Relaxed surfaces of Hf7ZrO16 (P-1)

Miller indices refer to the conventional cell with roughly a = 8.5 Å, b = 8.5 Å, c = 9.6 Å, alpha = 110.8°, beta = 107.8°, gamma = 104.9°. A slab's termination, or an adsorbate's site, needn't be the most stable one. Unless it was free, the lattice is the bulk crystal's, which may come from another functional.

A (11-4) slab (70 Hf, 160 O and 10 Zr atoms), relaxed in r2SCAN+rVV10 with the first 96 atoms held:
240
Lattice="13.4238 0 0 -0.2594 17.4584 0 0 0 27.9663" pbc="T T F"
O 4.601 12.993 11.737
O 11.322 13.003 11.74
Hf 1.605 8.422 11.785
Hf 8.316 8.409 11.782
Hf 6.59 5.452 11.886
Hf 13.297 5.451 11.886
O 3.554 7.584 12.096
O 10.266 7.57 12.096
O 0.114 9.908 12.084
O 6.823 9.907 12.084
O 1.147 16.248 12.191
O 7.868 16.252 12.194
O 1.81 12.248 12.255
O 8.516 12.248 12.262
O 3.117 1.146 12.357
O 9.828 1.137 12.373
O 6.382 3.474 12.352
O 13.094 3.473 12.359
Zr 3.348 5.596 12.556
Hf 10.062 5.592 12.563
Hf 1.617 2.627 12.669
Hf 8.33 2.629 12.666
O 5.088 15.502 12.712
O 11.792 15.51 12.713
O 1.365 6.586 12.909
O 8.085 6.577 12.908
Hf 5.095 2.002 12.952
Hf 11.806 2 12.955
Zr 3.106 16.492 13.065
Hf 9.815 16.496 13.058
O 10.308 3.493 13.247
O 0.33 1.155 13.269
O 7.043 1.157 13.262
O 3.595 3.483 13.264
O 5.307 5.84 13.43
O 12.009 5.836 13.427
O 4.643 9.84 13.366
O 11.361 9.84 13.359
O 6.339 12.18 13.537
O 13.054 12.18 13.537
O 2.899 14.504 13.525
O 9.611 14.517 13.525
Hf -0.137 16.636 13.735
Hf 6.58 16.637 13.735
Hf 4.848 13.666 13.836
Hf 11.561 13.679 13.839
O 1.853 9.095 13.884
O 8.555 9.085 13.881
O 4.87 0.174 14.085
O 11.572 0.164 14.082
Hf 1.605 13.038 14.127
Hf 8.318 13.051 14.131
Hf -0.122 10.081 14.232
Hf 6.586 10.08 14.232
O 3.554 12.2 14.442
O 10.267 12.214 14.442
O 0.112 14.537 14.429
O 6.826 14.537 14.429
O 1.416 3.423 14.539
O 8.118 3.419 14.536
O 1.804 16.877 14.607
O 8.522 16.877 14.6
O 3.117 5.766 14.719
O 9.83 5.775 14.702
O 6.382 8.102 14.704
O 13.095 8.103 14.697
Hf 3.351 10.221 14.908
Zr 10.06 10.225 14.902
Hf 1.619 7.259 15.012
Hf 8.33 7.256 15.014
O 5.34 2.681 15.058
O 12.06 2.673 15.057
Hf 5.095 6.629 15.3
Hf 11.807 6.632 15.298
O 1.373 11.207 15.253
O 8.077 11.216 15.255
Hf 3.363 3.667 15.404
Zr 10.077 3.663 15.41
O 0.331 5.786 15.608
O 7.043 5.785 15.614
O 3.597 8.122 15.593
O 10.308 8.113 15.61
O 4.65 14.469 15.704
O 11.356 14.469 15.711
O 5.297 10.465 15.773
O 12.019 10.469 15.776
O 3.159 1.688 15.87
O 9.871 1.675 15.87
O 6.342 16.81 15.882
O 13.052 16.809 15.882
Hf 0.128 3.808 16.08
Hf 6.835 3.807 16.08
Hf 5.109 0.85 16.184
Hf 11.82 0.837 16.181
O 1.844 13.714 16.227
O 8.565 13.724 16.23
O 1.259 7.499 7.665
O 7.998 7.495 7.668
O 5.082 6.038 8.048
O 11.776 6.044 8.052
Zr 3.043 7.093 8.53
Hf 9.753 7.079 8.548
O 2.82 5.077 8.638
O 9.528 5.087 8.649
O 4.737 0.561 8.691
O 11.462 0.569 8.682
O 6.476 2.927 8.785
O 13.19 2.929 8.79
Hf 6.511 7.191 9.004
Hf 13.21 7.194 9.008
Hf 4.881 4.323 9.13
Hf 11.589 4.33 9.136
O 4.676 8.245 9.28
O 11.366 8.237 9.286
O 8.228 17.235 9.256
O 1.527 17.253 9.267
O 3.464 2.85 9.444
O 10.175 2.861 9.431
Hf 6.49 0.767 9.548
Hf 13.219 0.773 9.556
Hf 1.545 3.735 9.555
Hf 8.255 3.735 9.558
O 0.1 5.271 9.755
O 6.814 5.267 9.756
O 1.242 11.625 9.837
O 7.943 11.621 9.839
O 6.081 16.184 9.935
O 12.798 16.188 9.926
O 2.981 14.024 9.969
O 9.697 14.043 9.951
Hf 3.376 0.876 10.096
Zr 10.09 0.871 10.075
O 1.851 7.336 10.074
O 8.567 7.321 10.078
Hf 1.375 15.481 10.342
Hf 8.087 15.479 10.345
O 4.995 10.936 10.399
O 11.718 10.926 10.397
O 1.377 1.956 10.596
O 8.082 1.959 10.595
Hf 3.002 11.885 10.695
Zr 9.713 11.88 10.679
O 0.015 13.946 10.672
O 6.725 13.943 10.68
Hf 4.777 14.819 10.736
Hf 11.49 14.821 10.734
O 3.344 16.344 10.948
O 4.618 5.096 10.962
O 11.324 5.099 10.97
O 10.054 16.338 10.963
O 5.324 1.188 11.098
O 12.05 1.187 11.101
O 6.335 7.549 11.136
O 13.044 7.551 11.136
O 2.862 9.847 11.142
O 9.572 9.83 11.136
Hf -0.115 11.943 11.249
Hf 6.59 11.945 11.261
Hf 4.823 9.109 11.38
Hf 11.53 9.099 11.376
O 1.838 4.449 11.489
O 8.561 4.457 11.493
O 4.858 4.811 16.448
O 11.581 4.821 16.45
Hf 1.849 0.247 16.485
Hf 8.558 0.236 16.484
Hf -0.123 14.713 16.581
Hf 6.592 14.717 16.582
O 0.403 1.794 16.671
O 7.115 1.795 16.672
O 1.359 8.107 16.846
O 8.083 8.108 16.848
O 3.529 16.847 16.861
O 10.241 16.832 16.86
O 2.113 4.149 16.975
O 8.82 4.155 16.981
O 3.108 10.358 17
O 9.817 10.352 17.014
Hf 1.663 11.832 17.232
Hf 8.377 11.836 17.23
O 6.437 12.759 17.219
O 13.148 12.756 17.223
Zr 3.387 14.745 17.348
Hf 10.101 14.744 17.346
O 5.348 7.293 17.369
O 12.054 7.298 17.366
Hf 5.083 11.204 17.617
Hf 11.793 11.202 17.62
O 1.364 15.797 17.663
O 8.083 15.791 17.658
O 4.708 2.172 17.808
O 11.426 2.181 17.805
Zr 3.335 8.36 17.874
Hf 10.048 8.359 17.851
O 10.206 12.651 17.94
O 3.486 12.637 17.957
O 0.374 10.541 18.088
O 7.09 10.544 18.078
O 5.347 15.023 18.148
O 12.049 15.017 18.142
O 6.622 4.037 18.173
O 13.338 4.037 18.174
O 6.073 0.162 18.389
O 12.777 0.162 18.391
Hf 5.149 5.495 18.415
Hf 11.86 5.501 18.416
O 3.202 6.374 18.373
O 9.914 6.388 18.359
Hf 0.207 8.431 18.425
Hf 6.935 8.436 18.431
O 1.964 0.889 18.569
O 8.672 0.882 18.575
O 11.647 9.447 18.689
O 4.948 9.463 18.701
Hf 1.851 4.891 18.823
Hf 8.56 4.905 18.828
Hf 0.077 2.058 18.862
Hf 6.786 2.061 18.867
O 0.225 6.342 19.184
O 6.939 6.341 19.189
O 1.976 8.66 19.279
O 8.699 8.667 19.269
O 3.862 4.291 19.444
O 3.225 15.205 19.421
O 9.932 15.19 19.405
Hf 3.69 2.175 19.487
Zr 10.403 2.176 19.497
O 10.572 4.315 19.455
Hf 5.069 16.378 19.637
Hf 11.778 16.366 19.634
Hf 1.78 16.572 19.57
Hf 8.493 16.565 19.572
O 1.71 3.08 19.779
O 8.411 3.094 19.782
O 3.706 0.147 20.278
O 10.42 0.119 20.292
O 5.508 2.163 20.329
O 12.231 2.161 20.334
O 0.114 16.192 20.562
O 6.826 16.195 20.566

A (011) slab (42 Hf, 96 O and 6 Zr atoms), relaxed in r2SCAN+rVV10 with the first 52 atoms held:
144
Lattice="8.4837 0 0 0.8286 14.7588 0 0 0 27.5105" pbc="T T F"
O 8.182 1.853 11.231
O 8.603 9.234 11.223
O 4.916 5.177 11.933
O 8.112 6.788 11.89
O 5.329 12.549 11.938
O 8.522 14.177 11.897
Hf 6.527 1.182 12.227
Zr 6.937 8.568 12.224
O 4.329 1.575 12.313
O 4.731 8.967 12.319
Hf 6.997 5.161 12.412
Hf 7.411 12.544 12.417
O 0.428 4.209 12.593
O 0.84 11.589 12.593
O 1.656 0.531 12.727
O 2.068 7.911 12.727
Hf 3.983 6.959 12.908
Hf 4.398 14.334 12.903
O 6.249 3.153 13.001
O 6.651 10.545 13.007
Zr 4.043 3.552 13.097
Hf 4.453 10.938 13.093
O 2.868 5.332 13.43
O 6.064 6.942 13.387
O 3.287 12.701 13.424
O 6.48 14.33 13.382
O 7.676 1.259 14.131
O 2.377 2.886 14.097
O 8.09 8.638 14.145
O 2.798 10.266 14.089
Hf 1.215 4.655 14.425
Hf 1.63 12.033 14.424
O 7.502 5.055 14.517
O 7.916 12.437 14.517
Hf 1.266 1.247 14.604
Hf 1.687 8.631 14.603
O 3.179 0.295 14.777
O 3.604 7.683 14.783
O 4.837 4.006 14.932
O 5.241 11.376 14.927
Hf 6.75 3.053 15.106
Hf 7.157 10.428 15.107
O 0.929 6.623 15.193
O 1.342 14.004 15.193
Hf 7.214 7.027 15.286
Hf 7.63 14.405 15.285
O 5.639 1.415 15.613
O 0.34 3.042 15.579
O 6.047 8.793 15.621
O 0.755 10.422 15.565
O 5.558 6.358 16.286
O 5.976 13.727 16.28
O 0.951 0.02 6.957
O 1.369 7.42 6.973
O 7.428 5.634 7.592
O 7.836 13.023 7.586
O 6.919 1.981 7.894
O 7.335 9.337 7.877
Zr 0.413 1.552 8.021
O 2.839 5.039 8.11
Hf 0.984 5.759 8.102
Hf 0.814 8.924 8.056
O 3.257 12.428 8.115
Hf 1.395 13.128 8.104
O 4.237 0.887 8.317
O 4.646 8.262 8.314
Hf 5.988 0.045 8.531
Hf 6.396 7.421 8.519
O 0.787 11.021 8.537
O 0.363 3.656 8.55
Hf 6.653 4.039 8.714
Zr 7.056 11.413 8.699
O 5.456 5.715 9.08
O 5.867 13.107 9.096
O 8.162 0.015 9.158
O 8.571 7.401 9.168
O 4.871 3.325 9.501
O 5.267 10.705 9.501
O 1.71 1.663 9.683
O 2.125 9.043 9.679
Hf 3.706 5.085 9.884
Hf 4.117 12.468 9.892
Hf 3.842 1.652 10.101
Hf 4.249 9.025 10.1
O 1.471 5.509 10.179
O 1.883 12.886 10.182
O 5.747 0.731 10.393
O 6.15 8.102 10.384
O 7.366 4.372 10.528
O 7.784 11.754 10.527
Hf 0.829 3.496 10.72
Hf 1.246 10.881 10.724
O 3.459 7.047 10.79
O 3.872 14.427 10.791
Hf 0.878 0.076 10.953
Hf 1.296 7.449 10.957
O 2.887 3.472 11.101
O 3.301 10.854 11.12
O 2.367 4.738 16.4
O 2.783 12.125 16.396
Zr 3.958 0.766 16.55
Hf 4.378 8.137 16.556
O 1.785 1.166 16.721
O 2.214 8.53 16.714
Hf 4.426 4.717 16.8
Hf 4.841 12.093 16.794
O 6.372 3.839 16.994
O 6.786 11.216 16.991
O 7.582 0.107 17.118
O 7.999 7.481 17.12
O 3.787 2.713 17.347
O 4.209 10.078 17.347
Hf 1.416 6.558 17.406
Hf 1.827 13.94 17.411
Hf 1.549 3.126 17.633
Zr 1.97 10.502 17.648
O 3.549 6.546 17.836
O 3.959 13.92 17.843
O 0.391 4.886 18.017
O 0.795 12.276 18.02
O 5.588 8.184 18.349
O 5.173 0.81 18.357
O 8.282 2.496 18.431
O 8.685 9.876 18.436
Hf 7.09 4.174 18.806
Hf 7.499 11.558 18.805
Hf 7.341 0.788 18.985
O 4.892 4.57 18.976
Hf 7.757 8.161 18.985
O 5.308 11.947 18.972
O 1.026 7.331 19.191
O 1.436 14.711 19.194
Hf 4.273 2.451 19.424
O 2.415 3.164 19.409
Hf 4.699 9.827 19.421
O 2.839 10.55 19.423
Hf 4.862 6.659 19.457
Hf 5.274 14.042 19.459
O 6.827 6.231 19.619
O 7.238 13.612 19.62
O 6.313 2.581 19.924
O 6.725 9.958 19.928
O 3.892 0.787 20.546
O 4.311 8.164 20.544

A (010) slab (28 Hf, 64 O and 4 Zr atoms), relaxed in r2SCAN+rVV10 with the first 40 atoms held:
96
Lattice="8.4837 0 0 2.9643 8.9672 0 0 0 28.093" pbc="T T F"
O 5.528 2.321 11.276
O 2.759 6.806 11.265
Zr 0.659 1.501 11.394
Hf 6.382 5.991 11.39
Hf 3.613 3.24 11.584
Hf 9.33 7.721 11.58
O 7.477 0.431 11.941
O 4.728 4.914 11.926
O 5.219 7.373 12.541
O 7.968 2.89 12.556
Hf 3.366 0.083 12.902
Hf 9.083 4.565 12.898
Hf 6.314 1.813 13.092
Zr 3.553 6.303 13.088
O 1.453 0.999 13.217
O 7.168 5.484 13.206
O 2.68 4.316 13.307
O 8.404 8.809 13.309
O 4.119 2.117 13.368
O 9.83 6.604 13.366
O 6.028 3.153 14.725
O 3.267 7.643 14.74
O 7.464 0.947 14.788
O 4.706 5.423 14.798
O 8.704 4.278 14.886
O 5.94 8.756 14.889
Hf 3.831 3.46 15.004
Hf 9.553 7.943 15.006
Hf 1.063 0.708 15.204
Hf 6.787 5.193 15.194
O 2.174 2.387 15.549
O 7.898 6.871 15.546
O 5.422 0.353 16.158
O 2.663 4.836 16.161
Hf 6.533 2.031 16.503
Hf 3.773 6.514 16.513
Hf 9.492 3.763 16.701
Hf 6.73 8.247 16.703
O 4.62 2.95 16.817
O 10.341 7.428 16.82
O 6.855 1.491 7.62
O 5.311 3.777 7.558
O 4.098 5.975 7.622
O 11.032 8.26 7.55
O 2.269 0.542 7.707
O 7.991 5.024 7.71
O 1.47 3.084 7.939
Hf 3.273 4.107 7.929
O 7.191 7.568 7.944
Hf 8.996 8.592 7.926
Hf 0.436 1.235 8.059
Hf 6.16 5.717 8.068
O 4.863 0.885 9.005
O 2.103 5.369 9.002
Hf 5.932 2.617 9.191
Hf 3.172 7.102 9.183
Hf 8.831 4.376 9.364
Hf 6.073 8.859 9.362
O 8.052 2.422 9.649
O 3.932 3.4 9.593
O 9.657 7.889 9.59
O 5.295 6.9 9.662
O 0.862 0.145 9.765
O 6.585 4.634 9.778
O 2.84 1.173 11.08
O 8.551 5.659 11.077
O 1.545 3.472 11.158
O 7.269 7.946 11.158
O 8.602 1.809 16.934
O 5.842 6.299 16.924
O 7.32 4.091 17.002
O 4.556 8.582 17.016
O 3.559 0.639 18.313
O 9.295 5.12 18.317
O 2.099 2.857 18.422
O 7.816 7.347 18.433
O 6.212 1.879 18.503
O 3.456 6.361 18.504
Hf 1.312 0.899 18.725
Zr 7.046 5.369 18.737
Hf 4.21 2.652 18.894
Hf 9.939 7.144 18.902
O 5.27 4.389 19.089
O 11.005 8.873 19.089
Hf 9.726 4.037 20.023
Hf 6.943 8.52 20.028
O 8.697 2.197 20.138
Zr 6.867 1.174 20.189
Hf 4.112 5.652 20.169
O 5.911 6.675 20.179
O 2.148 0.249 20.379
O 7.886 4.729 20.396
O 4.817 1.491 20.536
O 3.288 3.778 20.473
O 2.077 5.983 20.538
O 9.005 8.259 20.476

A (10-1) slab (28 Hf, 64 O and 4 Zr atoms), relaxed in r2SCAN+rVV10:
96
Lattice="8.4846 0 0 2.9712 8.9709 0 0 0 28.0865" pbc="T T F"
O 5.083 0.596 7.571
O 3.86 2.794 7.636
O 2.347 5.102 7.579
O 9.612 7.293 7.642
O 7.784 1.873 7.708
O 5.028 6.369 7.718
O 6.98 4.427 7.931
O 4.204 8.896 7.944
Hf 3.05 0.921 7.963
Hf 8.792 5.421 7.962
Zr 5.946 2.562 8.057
Hf 3.185 7.041 8.09
O 1.901 2.179 9.057
O 7.64 6.67 9.058
Hf 2.958 3.933 9.194
Hf 8.686 8.427 9.195
Hf 8.612 1.202 9.36
Hf 5.863 5.694 9.354
O 3.697 0.177 9.612
O 9.428 4.662 9.609
O 5.086 3.748 9.667
O 10.814 8.225 9.678
O 6.385 1.468 9.786
O 3.624 5.956 9.791
O 8.351 2.468 11.09
O 5.604 6.948 11.096
O 1.334 0.256 11.176
O 7.061 4.748 11.185
O 2.582 3.68 11.265
O 8.31 8.169 11.269
Hf 6.177 2.814 11.428
Hf 3.422 7.294 11.43
Hf 3.401 0.02 11.635
Hf 9.127 4.507 11.633
O 4.464 1.749 11.856
O 10.192 6.23 11.864
O 5.025 4.149 12.588
O 10.751 8.622 12.591
Zr 8.879 1.343 12.869
Hf 6.124 5.832 12.867
Hf 3.336 3.09 13.048
Hf 9.057 7.569 13.051
O 6.941 2.241 13.204
O 4.203 6.725 13.197
O 2.488 1.122 13.318
O 8.201 5.605 13.316
O 1.152 3.397 13.364
O 6.875 7.871 13.367
O 3.062 4.418 14.723
O 8.795 8.915 14.719
O 4.497 2.21 14.77
O 10.211 6.693 14.769
O 8.495 1.09 14.89
O 5.758 5.574 14.883
Hf 3.641 0.246 15.036
Hf 9.362 4.725 15.038
Hf 6.574 1.982 15.219
Zr 3.819 6.471 15.217
O 7.673 3.666 15.498
O 4.919 8.164 15.496
O 2.507 1.585 16.222
O 8.235 6.065 16.23
Hf 3.572 3.308 16.453
Hf 9.297 7.795 16.452
Hf 0.792 0.521 16.657
Hf 6.521 5.001 16.658
O 1.632 4.135 16.821
O 7.359 8.616 16.818
O 5.638 3.067 16.901
O 2.879 7.559 16.91
O 7.095 0.867 16.991
O 4.347 5.347 16.997
O 9.075 1.858 18.296
O 6.314 6.347 18.301
O 7.612 4.067 18.419
O 4.856 8.561 18.409
O 3.27 3.153 18.478
O 9.001 7.637 18.474
Hf 6.836 2.12 18.732
Hf 4.086 6.612 18.726
Hf 9.74 3.882 18.893
Hf 6.984 8.359 18.892
O 5.058 1.145 19.028
O 2.313 5.636 19.029
Hf 1.029 0.773 19.996
Zr 6.753 5.252 20.03
Hf 3.907 2.393 20.124
Hf 9.648 6.894 20.123
O 2.981 7.889 20.143
O 5.719 3.387 20.155
O 3.086 0.521 20.444
O 7.671 1.445 20.368
O 4.914 5.941 20.378
O 1.867 2.713 20.508
O 8.838 5.02 20.45
O 7.615 7.219 20.515

A (3-31) slab (70 Hf, 160 O and 10 Zr atoms), relaxed in r2SCAN+rVV10:
240
Lattice="10.3791 0 0 0.0163 24.401 0 0 0 24.7736" pbc="T T F"
O 9.465 3.848 7.308
O 4.255 3.855 7.291
O 3.526 9.947 7.317
O 8.716 9.95 7.311
O 4.279 16.046 7.313
O 9.471 16.045 7.309
O 3.525 22.142 7.308
O 8.702 22.129 7.297
Zr 10.022 23.529 7.836
O 3.81 0.915 7.882
O 9.004 0.937 7.888
Hf 2.937 5.24 7.88
Hf 8.164 5.239 7.877
O 3.96 7.03 7.882
O 9.17 7.033 7.898
Hf 4.84 11.332 7.881
Hf 10.028 11.338 7.875
O 3.831 13.129 7.891
O 9.019 13.132 7.887
Hf 2.963 17.431 7.876
Hf 8.156 17.427 7.877
O 3.974 19.226 7.887
O 9.163 19.224 7.891
Hf 4.84 23.529 7.875
O 1.142 0.725 8.212
O 6.331 0.688 8.209
O 1.456 6.806 8.218
O 6.66 6.818 8.194
O 1.152 12.904 8.215
O 6.341 12.904 8.211
O 1.463 19.002 8.21
O 6.651 18.998 8.208
Zr 5.195 2.485 8.425
Hf 0.018 14.675 8.446
Hf 5.208 14.676 8.447
Hf 2.599 20.771 8.444
Hf 7.779 20.761 8.45
Hf 0.01 2.476 8.454
Hf 2.592 8.58 8.451
Hf 7.79 8.583 8.45
O 1.624 3.849 8.591
O 6.829 3.863 8.585
O 0.976 9.949 8.578
O 6.164 9.947 8.589
O 1.64 16.046 8.583
O 6.833 16.039 8.584
O 0.973 22.14 8.582
O 6.162 22.135 8.586
Hf 2.653 0.691 9.648
Zr 5.141 6.791 9.637
Hf 2.671 12.897 9.65
Hf 7.848 12.893 9.648
Hf 5.137 18.99 9.647
Hf 10.329 18.99 9.649
Hf 7.844 0.688 9.651
O 3.635 5.234 9.699
O 8.837 5.245 9.708
Hf 10.324 6.794 9.662
O 4.16 11.35 9.71
O 9.338 11.351 9.7
O 3.646 17.446 9.705
O 8.838 17.441 9.705
O 4.16 23.543 9.703
O 9.342 23.542 9.69
O 3.846 2.463 9.985
O 9.044 2.468 9.991
O 3.933 8.582 9.989
O 9.124 8.565 9.994
O 3.869 14.672 9.987
O 9.05 14.669 9.981
O 3.939 20.77 9.981
O 9.128 20.768 9.984
O 1.188 2.135 10.436
O 6.386 2.135 10.431
O 1.419 8.228 10.434
O 6.61 8.246 10.435
O 1.211 14.338 10.423
O 6.389 14.332 10.431
O 1.412 20.433 10.427
O 6.606 20.427 10.428
Hf 2.332 3.897 10.674
Hf 7.53 3.897 10.671
Zr 0.273 10.007 10.68
Hf 5.459 10.001 10.677
Hf 2.345 16.102 10.671
Hf 7.533 16.098 10.67
Hf 0.27 22.207 10.655
Hf 5.464 22.197 10.664
O 0.981 5.379 10.774
O 6.176 5.378 10.772
O 1.638 11.486 10.77
O 6.816 11.478 10.77
O 0.985 17.577 10.763
O 6.18 17.578 10.753
O 1.629 23.682 10.76
O 6.819 23.679 10.761
O 3.421 0.776 11.76
O 8.612 0.775 11.76
O 4.368 6.881 11.768
O 9.562 6.884 11.77
O 3.429 12.986 11.767
O 8.606 12.979 11.765
O 4.374 19.09 11.753
O 9.57 19.083 11.759
Hf 4.929 2.09 11.994
Hf 10.117 2.09 12.003
Hf 2.865 8.191 12.009
Hf 8.052 8.194 12.008
Hf 4.941 14.293 12.004
Zr 10.129 14.282 12
Hf 2.854 20.394 11.995
Hf 8.064 20.395 11.996
O 3.86 3.955 12.175
O 9.049 3.958 12.182
O 3.938 10.056 12.189
O 9.117 10.059 12.196
O 3.862 16.146 12.181
O 9.052 16.164 12.184
O 3.933 22.254 12.167
O 9.133 22.256 12.174
O 1.335 3.635 12.598
O 6.525 3.632 12.592
O 1.278 9.738 12.607
O 6.457 9.735 12.6
O 1.349 15.845 12.593
O 6.538 15.827 12.59
O 1.273 21.935 12.584
O 6.473 21.932 12.578
Hf 0.266 5.501 12.779
Hf 5.456 5.5 12.77
Hf 2.357 11.597 12.778
Hf 7.526 11.596 12.778
Hf 0.27 17.699 12.77
Zr 5.461 17.709 12.774
Hf 2.346 23.8 12.765
Hf 7.538 23.797 12.765
O 0.827 0.709 13.006
O 6.012 0.706 13.003
O 1.774 6.814 13.013
O 6.962 6.816 13.014
O 0.837 12.901 13.021
O 6.02 12.908 13.015
O 1.782 19.005 13.007
O 6.984 19.012 13.009
O 4.214 2.211 13.999
O 9.398 2.212 14.001
O 3.582 8.309 14.014
O 8.771 8.312 14.013
O 4.226 14.414 14.011
O 9.41 14.413 14.02
O 3.573 20.505 14.003
O 8.774 20.513 14.004
Hf 2.863 3.693 14.1
Hf 8.044 3.693 14.103
Hf 4.941 9.784 14.118
Hf 10.126 9.794 14.11
Hf 2.866 15.889 14.102
Hf 8.057 15.893 14.103
Zr 4.938 21.984 14.094
Hf 10.131 21.99 14.097
O 4.007 5.455 14.338
O 9.188 5.455 14.342
O 3.799 11.558 14.347
O 8.984 11.564 14.346
O 9.201 17.659 14.343
O 8.98 23.746 14.339
O 3.792 23.763 14.339
O 4 17.654 14.351
O 1.349 5.127 14.789
O 6.529 5.122 14.782
O 1.272 11.221 14.793
O 6.462 11.223 14.79
O 1.342 17.319 14.787
O 6.54 17.323 14.792
O 1.278 23.41 14.785
O 6.466 23.426 14.78
Zr 0.054 0.799 15.137
Hf 5.25 0.797 15.111
O 6.736 2.345 15.065
O 1.56 2.356 15.075
Hf 2.541 6.899 15.126
Hf 7.73 6.902 15.123
O 1.051 8.448 15.071
O 6.248 8.449 15.084
Hf 0.074 13.001 15.127
Hf 5.261 13.001 15.124
O 1.565 14.545 15.069
O 6.752 14.55 15.069
Hf 2.54 19.094 15.124
Hf 7.742 19.098 15.126
O 1.051 20.641 15.064
O 6.252 20.64 15.074
O 3.571 3.741 16.182
O 8.744 3.728 16.188
O 4.238 9.851 16.192
O 9.428 9.856 16.188
O 3.571 15.945 16.191
O 8.757 15.952 16.19
O 4.235 22.042 16.195
O 9.426 22.044 16.185
Hf 5.185 5.114 16.32
Zr 10.379 5.106 16.348
Hf 2.612 11.22 16.33
Hf 7.811 11.23 16.324
Hf 5.193 17.316 16.327
Hf 10.382 17.315 16.327
Hf 2.619 23.411 16.323
Hf 7.8 23.408 16.323
O 3.739 0.784 16.555
O 8.914 0.772 16.579
O 4.052 6.865 16.562
O 9.243 6.902 16.565
O 3.748 12.989 16.563
O 8.939 12.993 16.566
O 4.059 19.087 16.559
O 9.249 19.087 16.563
O 1.234 0.56 16.892
O 6.404 0.557 16.875
Hf 2.257 2.35 16.893
Hf 7.41 2.351 16.896
O 1.385 6.676 16.892
O 6.57 6.654 16.886
Hf 0.37 8.462 16.898
Zr 5.568 8.463 16.938
O 1.237 12.765 16.886
O 6.427 12.768 16.883
Hf 2.248 14.56 16.897
Hf 7.434 14.564 16.897
O 1.38 18.862 16.883
O 6.571 18.859 16.887
Hf 0.371 20.659 16.892
Hf 5.562 20.653 16.898
O 0.939 3.735 17.482
O 6.108 3.742 17.465
O 1.686 9.849 17.466
O 6.888 9.862 17.477
O 0.931 15.945 17.461
O 6.119 15.946 17.465
O 1.684 22.044 17.457
O 6.874 22.041 17.463

A (100) slab (28 Hf, 64 O and 4 Zr atoms), relaxed in r2SCAN+rVV10:
96
Lattice="8.4846 0 0 -3.378 8.8197 0 0 0 28.3805" pbc="T T F"
O 7.163 1.261 7.503
O 1.226 5.673 7.502
O 2.328 2.169 7.649
O 4.865 6.594 7.647
O -0.97 4.104 7.806
O 1.568 8.524 7.806
Zr 5.53 4.68 8.026
Hf 2.977 0.268 8.064
Hf 0.195 2.286 8.133
Hf 2.735 6.704 8.134
O 4.991 2.789 8.534
O -0.94 7.198 8.528
O 0.99 0.449 8.763
O 3.535 4.866 8.761
Hf 5.984 1.051 9.109
Hf 0.045 5.459 9.11
Hf 3.139 3.1 9.586
O 1.112 3.607 9.587
Hf -2.796 7.503 9.587
O 3.661 8.019 9.59
O 3.686 0.976 9.744
O 6.24 5.392 9.734
O 7.567 2.121 9.882
O 1.626 6.538 9.885
O 4.327 3.749 11.156
O -1.604 8.157 11.156
O 5.599 0.502 11.324
O -0.341 4.9 11.313
O 2.263 2.313 11.471
Hf 0.189 2.821 11.457
O 4.814 6.722 11.47
Hf 2.742 7.235 11.457
Hf 3.417 0.425 11.787
Hf 5.97 4.828 11.785
O -0.198 0.994 12.33
O 2.366 5.405 12.326
O 6.77 3.069 12.397
O 0.844 7.488 12.4
Hf 3.15 3.63 12.955
Hf -2.786 8.037 12.952
Hf 6.371 1.258 13.245
O 4.289 1.748 13.243
Zr 0.434 5.67 13.248
O -1.659 6.154 13.247
O 0.958 3.56 13.375
O 3.508 7.979 13.377
O 2.239 0.278 13.532
O 4.8 4.681 13.541
O 7.492 1.95 14.839
O 1.568 6.354 14.848
O 2.849 3.071 15.005
O 5.406 7.473 15.004
O 5.466 0.478 15.133
Zr 3.373 0.962 15.132
O -0.482 4.884 15.138
Hf 5.92 5.374 15.136
Hf 0.657 3.002 15.426
Hf 3.215 7.415 15.428
O 5.522 3.563 15.983
O -0.415 7.963 15.98
O 1.441 1.227 16.054
O 4.005 5.638 16.05
Hf 6.321 1.803 16.596
Hf 0.39 6.206 16.593
Hf 3.618 3.81 16.923
O 1.544 4.319 16.909
Hf -2.313 8.216 16.924
O 4.1 8.729 16.911
O 4.148 1.731 17.068
O -1.792 6.13 17.057
O -0.52 2.882 17.225
O 2.033 7.294 17.224
O 2.181 0.093 18.496
O 4.725 4.51 18.498
O 6.052 1.239 18.646
O 0.121 5.655 18.637
O 2.695 3.025 18.794
Hf 0.668 3.531 18.795
O 5.253 7.432 18.791
Hf 3.225 7.949 18.794
Hf 3.762 1.173 19.27
Hf 6.308 5.581 19.271
O 0.272 1.765 19.619
O 2.817 6.182 19.618
O -1.184 3.843 19.847
O 1.369 8.253 19.852
Hf 3.612 4.345 20.247
Hf -2.306 8.747 20.247
Hf 0.83 6.364 20.316
Zr 6.762 1.952 20.355
O 4.777 2.528 20.575
O -1.139 6.927 20.575
O 7.427 0.038 20.734
O 1.479 4.462 20.731
O 2.581 0.958 20.878
O 5.129 5.37 20.877
